Relaxed structures from a DFT study of the Σ13 (510)[001] symmetric tilt grain boundary in diamond-cubic Si

They can include metastable forms and reference structures, such as a clean host or a free molecule. Learned potentials proposed many of the starting structures, and made any amorphous part.

One form of the boundary (Si116), relaxed in r2SCAN:
116
Lattice="5.4442 0 0 0 13.8801 0 0 0 31.22" pbc="T T T"
Si 1.732 11.414 0.042
Si 3.151 1.782 0.593
Si 4.442 8.744 0.565
Si 1.756 6.134 1.013
Si 0.362 12.988 1.139
Si 4.551 3.421 1.559
Si 3.086 10.359 1.655
Si 1.768 0.676 2.183
Si 0.363 7.676 2.151
Si 3.203 5.073 2.53
Si 4.432 11.943 2.769
Si 0.466 2.337 3.172
Si 1.649 9.315 3.226
Si 4.504 6.592 3.786
Si 3.038 13.484 3.884
Si 1.932 3.973 4.098
Si 0.293 10.898 4.43
Si 4.477 1.261 4.721
Si 3.03 8.209 4.738
Si 0.576 5.447 5.273
Si 1.659 12.442 5.627
Si 3.344 3.028 5.728
Si 4.254 9.784 5.934
Si 0.357 0.387 6.426
Si 1.828 7.06 6.378
Si 5.24 3.987 6.934
Si 1.548 2.335 6.997
Si 5.401 8.257 7.264
Si 2.662 11.022 7.332
Si 3.585 6.906 8.076
Si 4.608 0.274 8.476
Si 1.146 9.618 8.691
Si 2.723 1.841 8.923
Si 4.812 5.102 8.998
Si 3.667 12.132 9.179
Si 2.363 7.931 9.775
Si 0.924 0.782 9.985
Si 3.684 3.481 10.289
Si 5.095 10.578 10.252
Si 0.926 6.188 10.594
Si 2.27 13.009 10.899
Si 3.763 8.92 11.349
Si 5.073 1.988 11.491
Si 2.268 4.596 11.795
Si 0.93 11.484 11.993
Si 5.082 7.233 12.315
Si 3.669 0.32 12.423
Si 0.993 3.043 13.041
Si 2.343 9.905 12.976
Si 3.685 5.655 13.387
Si 5.02 12.621 13.542
Si 0.982 8.272 13.973
Si 2.342 1.396 14.053
Si 5.036 4.102 14.584
Si 3.648 11.018 14.589
Si 2.348 6.681 15.026
Si 0.954 13.698 15.123
Si 5.024 9.374 15.553
Si 3.712 2.466 15.652
Si 1.003 5.136 16.175
Si 2.294 12.099 16.203
Si 3.688 7.746 16.623
Si 5.082 0.892 16.749
Si 0.893 10.459 17.169
Si 2.358 3.521 17.265
Si 5.081 6.204 17.761
Si 3.676 13.204 17.793
Si 2.242 8.808 18.14
Si 1.012 1.937 18.379
Si 3.795 4.565 18.836
Si 4.979 11.543 18.782
Si 0.94 7.288 19.396
Si 2.406 0.396 19.494
Si 3.512 9.907 19.708
Si 5.151 2.983 20.04
Si 2.414 5.671 20.348
Si 0.967 12.619 20.331
Si 4.868 8.434 20.883
Si 3.785 1.438 21.237
Si 2.1 10.852 21.338
Si 1.19 4.096 21.544
Si 3.616 6.82 21.988
Si 5.087 13.493 22.036
Si 0.204 9.893 22.544
Si 3.896 11.545 22.607
Si 2.782 2.858 22.942
Si 0.043 5.623 22.874
Si 1.859 6.974 23.686
Si 0.837 13.606 24.086
Si 4.299 4.262 24.301
Si 2.721 12.039 24.533
Si 0.632 8.779 24.608
Si 1.777 1.748 24.789
Si 3.082 5.949 25.385
Si 4.52 13.098 25.595
Si 0.35 3.302 25.862
Si 1.76 10.399 25.899
Si 4.518 7.692 26.204
Si 3.174 0.871 26.509
Si 1.682 4.96 26.959
Si 0.371 11.892 27.101
Si 3.176 9.284 27.405
Si 4.514 2.396 27.603
Si 0.362 6.647 27.925
Si 1.775 13.56 28.033
Si 3.102 3.975 28.586
Si 4.452 10.837 28.651
Si 1.759 8.225 28.997
Si 0.424 1.26 29.152
Si 4.463 5.609 29.583
Si 3.103 12.484 29.663
Si 1.797 2.863 30.199
Si 0.408 9.778 30.194
Si 3.096 7.199 30.636
Si 4.49 0.182 30.733
Si 0.421 4.506 31.163

One form of the boundary (Si116), relaxed in r2SCAN:
116
Lattice="5.4442 0 0 0 13.8801 0 0 0 31.4618" pbc="T T T"
Si 1.714 2.099 0.023
Si 0.327 6.445 0.487
Si 4.418 13.328 0.584
Si 3.073 3.749 1.023
Si 1.781 10.688 1.019
Si 0.362 1.041 1.626
Si 4.433 8.007 1.643
Si 1.662 5.341 2.052
Si 3.071 12.245 2.221
Si 4.49 2.718 2.605
Si 0.441 9.638 2.608
Si 2.981 6.883 3.175
Si 1.654 13.836 3.292
Si 0.336 4.367 3.74
Si 4.514 11.149 3.755
Si 3.092 1.634 4.101
Si 1.712 8.539 4.269
Si 4.307 5.9 4.841
Si 0.239 12.796 4.978
Si 1.826 3.243 5.177
Si 3.587 9.626 5.28
Si 5.283 7.905 5.598
Si 4.251 0.635 5.852
Si 3.187 4.645 6.577
Si 0.573 1.975 6.65
Si 1.306 12.282 7.073
Si 3.079 10.674 7.307
Si 2.326 0.513 7.372
Si 0.397 7.453 7.811
Si 5.087 3.734 7.877
Si 1.417 5.342 8.111
Si 2.149 8.915 8.533
Si 4.979 11.585 8.606
Si 3.916 7.575 9.331
Si 2.883 0.965 9.586
Si 4.579 2.686 9.903
Si 0.896 10.184 10.006
Si 2.483 5.856 10.205
Si 3.859 12.84 10.342
Si 1.01 1.599 10.914
Si 5.075 8.575 11.083
Si 3.653 4.209 11.428
Si 2.386 11.307 11.443
Si 1.069 6.896 11.891
Si 5.185 13.823 12.008
Si 2.281 2.698 12.575
Si 3.676 9.658 12.578
Si 5.095 5.305 12.962
Si 1.06 12.281 13.131
Si 3.734 1.067 13.54
Si 2.361 7.982 13.557
Si 0.941 3.748 14.164
Si 5.093 10.689 14.16
Si 3.748 6.388 14.599
Si 2.395 13.385 14.696
Si 5.063 2.111 15.202
Si 1.009 9.039 15.16
Si 2.34 4.829 15.712
Si 3.731 11.781 15.754
Si 5.117 7.435 16.218
Si 1.026 0.552 16.315
Si 3.663 3.192 16.75
Si 2.371 10.131 16.754
Si 1.011 5.873 17.374
Si 5.083 12.839 17.357
Si 3.782 8.539 17.783
Si 2.373 1.635 17.952
Si 5.003 4.242 18.339
Si 0.954 11.162 18.336
Si 2.463 6.997 18.906
Si 3.791 0.044 19.023
Si 0.93 2.731 19.486
Si 5.108 9.513 19.471
Si 2.352 12.246 19.832
Si 3.732 5.341 20
Si 1.137 7.98 20.572
Si 5.205 1.084 20.709
Si 3.618 10.637 20.908
Si 1.857 4.254 21.011
Si 0.161 5.975 21.328
Si 1.193 13.245 21.583
Si 2.257 9.235 22.308
Si 4.871 11.905 22.381
Si 4.139 1.598 22.803
Si 2.365 3.206 23.037
Si 3.119 13.367 23.103
Si 5.048 6.427 23.542
Si 0.357 10.146 23.608
Si 4.028 8.538 23.841
Si 0.465 2.295 24.337
Si 3.295 4.965 24.264
Si 1.529 6.305 25.062
Si 2.561 12.915 25.317
Si 0.865 11.194 25.634
Si 4.548 3.697 25.737
Si 2.961 8.024 25.936
Si 1.585 1.04 26.073
Si 4.434 12.281 26.645
Si 0.37 5.306 26.813
Si 3.058 2.573 27.174
Si 1.792 9.671 27.159
Si 4.376 6.984 27.622
Si 0.259 0.057 27.739
Si 1.768 4.222 28.309
Si 3.163 11.182 28.306
Si 0.349 8.575 28.693
Si 4.384 1.599 28.862
Si 3.084 5.899 29.288
Si 1.711 12.813 29.271
Si 0.351 3.191 29.891
Si 4.503 10.133 29.895
Si 1.696 7.492 30.33
Si 3.049 0.495 30.427
Si 4.436 4.841 30.891
Si 0.382 11.769 30.933
Si 3.104 9.051 31.443

One form of the boundary (Si116), relaxed in r2SCAN:
116
Lattice="5.4442 0 0 0 13.8801 0 0 0 31.0462" pbc="T T T"
Si 2.548 1.107 0.24
Si 3.919 8.055 0.314
Si 5.23 12.379 0.727
Si 1.191 5.38 0.811
Si 2.55 9.691 1.3
Si 3.927 2.667 1.363
Si 1.169 0.04 1.845
Si 5.307 6.996 1.903
Si 2.572 4.321 2.361
Si 3.913 11.29 2.357
Si 1.197 8.653 2.927
Si 5.263 1.593 2.997
Si 3.916 5.906 3.471
Si 2.491 12.808 3.452
Si 1.229 3.251 3.941
Si 5.309 10.303 3.989
Si 2.612 7.595 4.484
Si 3.857 0.435 4.556
Si 5.265 4.785 5.055
Si 1.195 11.869 5.212
Si 2.545 2.104 5.509
Si 3.906 9.301 5.546
Si 1.179 6.468 5.944
Si 5.177 13.4 6.327
Si 4.413 3.128 6.569
Si 2.629 10.866 6.842
Si 0.745 1.534 6.975
Si 5.336 8.16 6.955
Si 2.135 5.516 7.828
Si 4.021 12.378 8.22
Si 1.281 9.603 8.275
Si 3.947 6.975 8.36
Si 3.121 3.502 8.46
Si 1.665 1.752 9.149
Si 0.3 5.843 9.294
Si 2.775 8.445 9.672
Si 0.047 11.067 9.652
Si 2.91 13.764 9.998
Si 4.413 4.222 10.214
Si 1.529 6.935 10.877
Si 0.293 2.502 10.973
Si 4.231 9.618 11.033
Si 1.49 12.227 11.214
Si 2.94 5.268 11.724
Si 4.254 0.883 11.817
Si 0.075 8.043 12.265
Si 2.821 10.71 12.525
Si 1.563 3.61 12.639
Si 0.179 13.232 12.95
Si 4.249 6.364 13.292
Si 2.962 1.981 13.549
Si 1.524 9.123 13.728
Si 4.236 11.716 14.13
Si 0.195 4.719 14.238
Si 1.538 0.429 14.6
Si 2.845 7.462 14.788
Si 4.261 3.084 15.216
Si 0.136 10.154 15.296
Si 1.525 5.825 15.837
Si 2.897 12.773 15.763
Si 0.215 1.501 16.25
Si 4.253 8.5 16.334
Si 2.894 4.189 16.823
Si 1.517 11.213 16.886
Si 0.137 6.884 17.426
Si 4.275 13.841 17.368
Si 1.531 2.59 17.88
Si 2.872 9.559 17.884
Si 4.247 5.228 18.45
Si 0.181 12.287 18.52
Si 2.953 1.072 18.975
Si 1.528 7.974 18.994
Si 0.135 3.577 19.512
Si 4.215 10.629 19.464
Si 2.832 6.285 20.007
Si 1.587 13.445 20.079
Si 0.18 9.095 20.578
Si 4.25 2.012 20.736
Si 2.899 11.776 21.032
Si 1.538 4.579 21.07
Si 4.265 7.412 21.467
Si 0.267 0.48 21.85
Si 1.031 10.752 22.092
Si 2.815 3.014 22.365
Si 0.108 5.72 22.478
Si 4.699 12.346 22.498
Si 3.309 8.364 23.351
Si 1.423 1.503 23.743
Si 4.163 4.277 23.798
Si 1.498 6.905 23.883
Si 2.323 10.378 23.983
Si 3.779 12.128 24.672
Si 5.144 8.037 24.817
Si 5.397 2.813 25.175
Si 2.67 5.435 25.195
Si 2.534 0.116 25.521
Si 1.031 9.658 25.737
Si 3.916 6.945 26.4
Si 5.151 11.378 26.496
Si 1.214 4.262 26.556
Si 3.955 1.653 26.737
Si 2.504 8.613 27.247
Si 1.19 12.997 27.34
Si 5.369 5.837 27.788
Si 2.623 3.17 28.048
Si 3.881 10.271 28.162
Si 5.265 0.648 28.473
Si 1.196 7.516 28.815
Si 2.482 11.899 29.072
Si 3.92 4.757 29.251
Si 1.208 2.164 29.653
Si 5.25 9.161 29.761
Si 3.907 13.451 30.123
Si 2.6 6.418 30.311
Si 1.183 10.796 30.739
Si 5.308 3.726 30.819

The boundary's supercell (Si232), relaxed in r2SCAN:
232
Lattice="10.8885 0 0 5.4442 13.8801 0 0 0 31.4618" pbc="T T T"
Si 1.715 2.097 0.022
Si 7.159 2.097 0.022
Si 5.773 6.443 0.486
Si 11.218 6.443 0.486
Si 9.863 13.326 0.583
Si 15.308 13.326 0.583
Si 3.075 3.746 1.022
Si 8.52 3.746 1.022
Si 7.227 10.685 1.018
Si 12.671 10.685 1.017
Si 5.807 1.039 1.624
Si 11.251 1.039 1.625
Si 4.434 8.004 1.643
Si 9.878 8.004 1.642
Si 7.108 5.337 2.051
Si 12.552 5.337 2.051
Si 8.517 12.242 2.221
Si 13.962 12.242 2.22
Si 4.491 2.714 2.605
Si 9.936 2.714 2.605
Si 5.887 9.635 2.607
Si 11.331 9.635 2.607
Si 2.982 6.88 3.175
Si 8.426 6.88 3.174
Si 7.098 13.832 3.291
Si 12.543 13.832 3.291
Si 5.781 4.363 3.739
Si 11.226 4.363 3.739
Si 4.515 11.145 3.754
Si 9.959 11.145 3.755
Si 3.092 1.63 4.1
Si 8.536 1.631 4.099
Si 7.157 8.534 4.268
Si 12.601 8.535 4.268
Si 4.307 5.895 4.84
Si 9.752 5.895 4.84
Si 5.683 12.792 4.977
Si 11.129 12.792 4.977
Si 1.826 3.238 5.176
Si 7.27 3.239 5.176
Si 9.031 9.621 5.279
Si 14.476 9.622 5.279
Si 5.283 7.901 5.596
Si 10.727 7.901 5.597
Si 4.25 0.63 5.851
Si 9.694 0.631 5.851
Si 6.016 1.97 6.649
Si 11.46 1.97 6.649
Si 3.186 4.64 6.577
Si 8.63 4.641 6.577
Si 6.749 12.277 7.071
Si 12.194 12.278 7.072
Si 8.523 10.67 7.305
Si 13.967 10.67 7.305
Si 2.324 0.508 7.371
Si 7.769 0.51 7.371
Si 5.84 7.449 7.81
Si 11.284 7.449 7.811
Si 5.085 3.73 7.876
Si 10.53 3.73 7.876
Si 6.859 5.338 8.11
Si 12.303 5.337 8.11
Si 7.593 8.911 8.532
Si 13.037 8.911 8.533
Si 4.978 11.581 8.605
Si 10.423 11.581 8.605
Si 3.914 7.571 9.331
Si 9.358 7.571 9.331
Si 2.88 0.962 9.585
Si 8.325 0.962 9.585
Si 4.576 2.683 9.902
Si 10.021 2.683 9.903
Si 6.339 10.18 10.005
Si 11.783 10.18 10.005
Si 2.48 5.853 10.204
Si 7.924 5.854 10.205
Si 9.302 12.837 10.341
Si 14.746 12.837 10.341
Si 1.008 1.597 10.914
Si 6.452 1.597 10.914
Si 5.072 8.572 11.082
Si 10.516 8.572 11.082
Si 3.65 4.207 11.427
Si 9.094 4.208 11.427
Si 7.827 11.305 11.442
Si 13.272 11.306 11.442
Si 6.511 6.894 11.891
Si 11.955 6.895 11.89
Si 10.627 13.822 12.007
Si 16.071 13.822 12.007
Si 2.278 2.697 12.575
Si 7.722 2.698 12.574
Si 9.118 9.657 12.576
Si 14.562 9.657 12.577
Si 5.092 5.304 12.961
Si 10.536 5.305 12.961
Si 6.502 12.28 13.13
Si 11.946 12.28 13.13
Si 3.732 1.067 13.539
Si 9.176 1.067 13.539
Si 7.802 7.981 13.557
Si 13.247 7.982 13.556
Si 6.383 3.748 14.164
Si 11.827 3.748 14.164
Si 5.091 10.69 14.159
Si 10.535 10.689 14.159
Si 3.747 6.389 14.599
Si 9.191 6.389 14.599
Si 7.837 13.386 14.695
Si 13.281 13.386 14.695
Si 5.06 2.112 15.201
Si 10.504 2.112 15.201
Si 6.451 9.04 15.159
Si 11.895 9.041 15.159
Si 2.338 4.831 15.711
Si 7.782 4.831 15.711
Si 9.173 11.783 15.753
Si 14.618 11.783 15.753
Si 5.115 7.437 16.217
Si 10.56 7.437 16.217
Si 1.025 0.554 16.314
Si 6.469 0.555 16.314
Si 3.661 3.195 16.748
Si 9.105 3.195 16.748
Si 7.813 10.134 16.753
Si 13.257 10.134 16.753
Si 6.455 5.876 17.373
Si 11.899 5.876 17.374
Si 5.081 12.841 17.356
Si 10.525 12.841 17.355
Si 3.781 8.543 17.782
Si 9.225 8.543 17.782
Si 2.371 1.638 17.951
Si 7.815 1.638 17.952
Si 5.002 4.245 18.338
Si 10.446 4.245 18.338
Si 6.397 11.166 18.336
Si 11.841 11.166 18.336
Si 7.906 7.001 18.905
Si 13.351 7.001 18.906
Si 3.79 0.048 19.021
Si 9.235 0.048 19.022
Si 6.374 2.735 19.486
Si 11.818 2.735 19.485
Si 5.107 9.517 19.47
Si 10.552 9.517 19.47
Si 7.796 12.25 19.83
Si 13.24 12.25 19.83
Si 3.732 5.345 19.999
Si 9.176 5.346 19.999
Si 6.581 7.985 20.571
Si 12.026 7.985 20.571
Si 5.204 1.088 20.708
Si 10.649 1.088 20.708
Si 9.063 10.642 20.907
Si 14.507 10.642 20.907
Si 1.857 4.258 21.01
Si 7.301 4.259 21.01
Si 5.605 5.979 21.328
Si 11.05 5.979 21.327
Si 6.639 13.25 21.582
Si 12.083 13.25 21.582
Si 7.703 9.239 22.307
Si 13.147 9.24 22.308
Si 4.873 11.91 22.38
Si 10.317 11.91 22.38
Si 4.139 1.602 22.803
Si 9.584 1.603 22.802
Si 2.366 3.211 23.036
Si 7.81 3.21 23.036
Si 8.564 13.37 23.102
Si 14.009 13.372 23.102
Si 5.049 6.431 23.542
Si 10.493 6.431 23.541
Si 5.803 10.151 23.607
Si 11.247 10.15 23.607
Si 4.03 8.543 23.84
Si 9.474 8.542 23.841
Si 5.91 2.299 24.336
Si 11.355 2.299 24.336
Si 3.296 4.969 24.264
Si 8.74 4.969 24.263
Si 6.974 6.309 25.062
Si 12.418 6.309 25.062
Si 8.008 12.918 25.316
Si 13.452 12.918 25.316
Si 6.312 11.197 25.634
Si 11.756 11.198 25.633
Si 4.55 3.7 25.736
Si 9.994 3.7 25.736
Si 8.409 8.026 25.936
Si 13.852 8.027 25.935
Si 1.587 1.043 26.072
Si 7.031 1.043 26.072
Si 9.881 12.283 26.645
Si 15.325 12.283 26.645
Si 5.816 5.308 26.813
Si 11.261 5.308 26.813
Si 3.061 2.575 27.173
Si 8.506 2.575 27.173
Si 7.238 9.672 27.158
Si 12.682 9.673 27.158
Si 4.377 6.986 27.621
Si 9.822 6.986 27.622
Si 0.262 0.058 27.738
Si 5.706 0.058 27.738
Si 1.77 4.223 28.308
Si 7.215 4.223 28.307
Si 8.611 11.182 28.305
Si 14.055 11.183 28.305
Si 5.796 8.575 28.692
Si 11.241 8.576 28.692
Si 4.386 1.6 28.861
Si 9.831 1.6 28.861
Si 3.086 5.898 29.287
Si 8.53 5.899 29.288
Si 7.157 12.814 29.27
Si 12.601 12.813 29.27
Si 5.798 3.191 29.89
Si 11.242 3.191 29.89
Si 4.506 10.132 29.895
Si 9.95 10.132 29.895
Si 7.141 7.491 30.33
Si 12.586 7.491 30.33
Si 3.052 0.494 30.426
Si 8.496 0.494 30.426
Si 4.437 4.839 30.89
Si 9.882 4.84 30.89
Si 5.829 11.768 30.932
Si 11.273 11.768 30.932
Si 8.551 9.049 31.442
Si 13.995 9.049 31.442

The cleaved cell (Si116, net moment 2 μB), relaxed in r2SCAN:
116
Lattice="5.4442 0 0 0 13.8801 0 0 0 44.4618" pbc="T T F"
Si 3.021 0.853 7.433
Si 4.562 2.646 7.368
Si 3.07 7.808 7.427
Si 1.531 9.602 7.367
Si 2.123 5.748 7.583
Si 3.962 12.673 7.593
Si 0.992 1.603 8.312
Si 5.105 8.55 8.3
Si 3.636 4.318 8.744
Si 2.439 11.266 8.767
Si 0.971 6.88 9.333
Si 5.106 13.825 9.337
Si 2.333 2.725 9.928
Si 3.763 9.665 9.917
Si 5.037 5.288 10.388
Si 1.028 12.243 10.412
Si 3.753 1.079 10.93
Si 2.354 8.014 10.905
Si 0.937 3.739 11.533
Si 5.128 10.683 11.547
Si 3.7 6.399 11.988
Si 2.373 13.372 12
Si 1.043 9.052 12.549
Si 5.071 2.108 12.592
Si 2.315 4.831 13.095
Si 3.718 11.786 13.094
Si 5.115 7.447 13.577
Si 1.031 0.533 13.664
Si 3.663 3.206 14.122
Si 2.38 10.15 14.14
Si 5.072 12.841 14.709
Si 0.991 5.88 14.751
Si 3.789 8.553 15.154
Si 2.373 1.632 15.303
Si 4.989 4.253 15.72
Si 0.947 11.176 15.707
Si 2.458 7.011 16.27
Si 3.789 0.053 16.383
Si 0.929 2.737 16.843
Si 5.11 9.526 16.845
Si 2.344 12.264 17.199
Si 3.722 5.356 17.377
Si 1.137 7.994 17.942
Si 5.202 1.097 18.071
Si 3.613 10.653 18.274
Si 1.849 4.264 18.377
Si 0.156 5.99 18.698
Si 1.187 13.261 18.95
Si 2.257 9.252 19.676
Si 4.867 11.923 19.745
Si 4.135 1.614 20.168
Si 2.36 3.222 20.406
Si 3.114 13.385 20.469
Si 5.045 6.442 20.913
Si 0.354 10.164 20.973
Si 4.025 8.554 21.209
Si 3.29 4.981 21.635
Si 0.459 2.31 21.705
Si 1.528 6.32 22.431
Si 2.557 12.933 22.684
Si 0.862 11.211 23.001
Si 4.544 3.71 23.105
Si 2.958 8.04 23.305
Si 1.578 1.055 23.445
Si 4.431 12.298 24.009
Si 0.367 5.32 24.179
Si 3.056 2.582 24.543
Si 1.786 9.685 24.528
Si 4.372 6.996 24.99
Si 0.257 0.069 25.115
Si 1.767 4.234 25.669
Si 3.161 11.198 25.669
Si 0.342 8.586 26.061
Si 4.376 1.606 26.239
Si 1.709 12.82 26.649
Si 3.081 5.907 26.655
Si 0.352 3.2 27.247
Si 4.496 10.15 27.259
Si 1.691 7.501 27.695
Si 3.045 0.496 27.815
Si 4.442 4.844 28.249
Si 0.381 11.771 28.313
Si 3.093 9.07 28.8
Si 1.697 2.107 28.853
Si 0.324 6.45 29.312
Si 4.421 13.322 29.434
Si 3.084 3.74 29.834
Si 1.768 10.688 29.876
Si 4.426 8.028 30.445
Si 0.354 1.052 30.469
Si 1.689 5.332 30.847
Si 3.076 12.234 31.075
Si 4.446 2.705 31.465
Si 0.42 9.631 31.469
Si 2.976 6.914 31.959
Si 1.667 13.848 32.117
Si 0.361 4.346 32.513
Si 4.498 11.133 32.642
Si 3.1 1.603 33.037
Si 1.687 8.514 33.129
Si 4.39 5.946 33.533
Si 0.266 12.823 33.775
Si 1.778 3.258 34.076
Si 3.574 9.543 34.149
Si 5.319 7.858 34.537
Si 4.271 0.602 34.807
Si 3.334 4.655 35.194
Si 0.74 1.75 35.653
Si 1.525 12.419 35.76
Si 5.421 3.876 36.073
Si 3.107 10.683 36.154
Si 1.481 5.613 36.266
Si 2.567 0.485 36.584
Si 5.324 11.13 36.848
Si 0.298 7.449 36.866
Si 1.34 9.465 37.095

The cleaved cell (Si116, net moment 1 μB), relaxed in r2SCAN:
116
Lattice="5.4442 0 0 0 13.8801 0 0 0 44.4618" pbc="T T F"
Si 3.506 4.93 6.1
Si 4.986 6.32 7.228
Si 5.069 3.852 7.454
Si 1.545 5.171 7.576
Si 2.863 9.546 7.809
Si 4.425 10.98 8.683
Si 3.836 7.615 8.796
Si 2.82 1.015 9.044
Si 1.099 10.15 9.278
Si 4.554 2.66 9.378
Si 2.391 5.934 9.685
Si 3.677 12.861 9.862
Si 0.961 1.591 10.385
Si 5.213 8.538 10.416
Si 3.623 4.261 10.845
Si 2.281 11.297 10.959
Si 1.048 6.867 11.41
Si 5.122 13.813 11.46
Si 3.732 9.648 11.92
Si 2.259 2.725 12.008
Si 5.052 5.296 12.435
Si 0.971 12.273 12.631
Si 3.697 1.087 12.988
Si 2.401 7.995 12.981
Si 0.914 3.746 13.619
Si 5.038 10.662 13.616
Si 3.726 6.388 14.066
Si 2.353 13.398 14.143
Si 1.014 9.043 14.585
Si 5.034 2.111 14.656
Si 2.31 4.835 15.169
Si 3.681 11.777 15.197
Si 5.118 7.441 15.658
Si 0.996 0.556 15.771
Si 3.637 3.2 16.201
Si 2.334 10.136 16.209
Si 0.988 5.877 16.832
Si 5.048 12.836 16.796
Si 3.767 8.549 17.219
Si 2.345 1.642 17.403
Si 4.975 4.249 17.794
Si 0.919 11.167 17.789
Si 2.445 7.008 18.351
Si 3.762 0.049 18.466
Si 0.905 2.74 18.937
Si 5.079 9.52 18.921
Si 2.321 12.256 19.278
Si 3.707 5.351 19.455
Si 1.115 7.993 20.017
Si 5.177 1.093 20.155
Si 3.588 10.648 20.356
Si 1.831 4.265 20.463
Si 0.138 5.989 20.778
Si 1.164 13.254 21.031
Si 2.23 9.249 21.756
Si 4.844 11.917 21.826
Si 4.112 1.607 22.253
Si 2.337 3.215 22.49
Si 3.091 13.377 22.552
Si 5.019 6.44 22.991
Si 0.331 10.16 23.057
Si 3.999 8.553 23.288
Si 3.265 4.977 23.715
Si 0.436 2.301 23.791
Si 1.502 6.319 24.507
Si 2.541 12.927 24.769
Si 0.843 11.209 25.084
Si 4.519 3.704 25.185
Si 2.928 8.042 25.382
Si 1.561 1.047 25.531
Si 4.414 12.29 26.101
Si 0.338 5.319 26.252
Si 3.035 2.576 26.628
Si 1.761 9.687 26.614
Si 4.344 7.001 27.058
Si 0.248 0.056 27.208
Si 1.739 4.235 27.738
Si 3.143 11.188 27.764
Si 0.305 8.593 28.139
Si 4.363 1.595 28.319
Si 3.041 5.921 28.714
Si 1.697 12.803 28.753
Si 0.332 3.2 29.318
Si 4.466 10.14 29.37
Si 1.659 7.521 29.766
Si 3.051 0.477 29.905
Si 4.403 4.855 30.29
Si 0.372 11.745 30.423
Si 1.7 2.1 30.903
Si 3.039 9.08 30.92
Si 0.263 6.475 31.35
Si 4.428 13.294 31.538
Si 3.058 3.756 31.878
Si 1.727 10.691 32.043
Si 0.392 1.032 32.526
Si 4.377 8.021 32.549
Si 1.608 5.338 32.853
Si 3.071 12.258 33.216
Si 4.496 2.704 33.436
Si 0.346 9.61 33.633
Si 2.918 6.845 34.019
Si 1.721 0.05 34.238
Si 0.36 4.313 34.553
Si 4.426 11.135 34.834
Si 3.18 1.759 35.111
Si 1.518 8.318 35.222
Si 4.078 5.552 35.593
Si 0.302 12.859 35.909
Si 2.165 3.756 36.012
Si 3.412 9.312 36.276
Si 5.016 7.572 36.461
Si 4.589 0.877 36.801
Si 1.304 1.948 37.221
Si 2.149 12.538 37.321
Si 3.971 11.161 37.522
Si 2.784 0.602 38.362
